Relaxed crystal structures

EuTaN2 (R-3m), relaxed in r2SCAN:
{"group": "R-3m", "cell": {"a": 3.223, "c": 17.029}, "sites": [["Eu", "3a", 0, 0, 0], ["Ta", "3b", 0, 0, 0.5], ["N", "6c", 0, 0, 0.2333]]}

TaN (P63/mmc), relaxed in r2SCAN:
{"group": "P6_3/mmc", "cell": {"a": 2.948, "c": 5.63}, "sites": [["N", "2a", 0, 0, 0], ["Ta", "2c", "1/3", "2/3", 0.25]]}

TaN (I41md), relaxed in r2SCAN:
{"group": "I4_1md", "cell": {"a": 2.901, "c": 10.239}, "sites": [["Ta", "4a", 0, 0, 0], ["N", "4a", 0, 0, 0.4185]]}
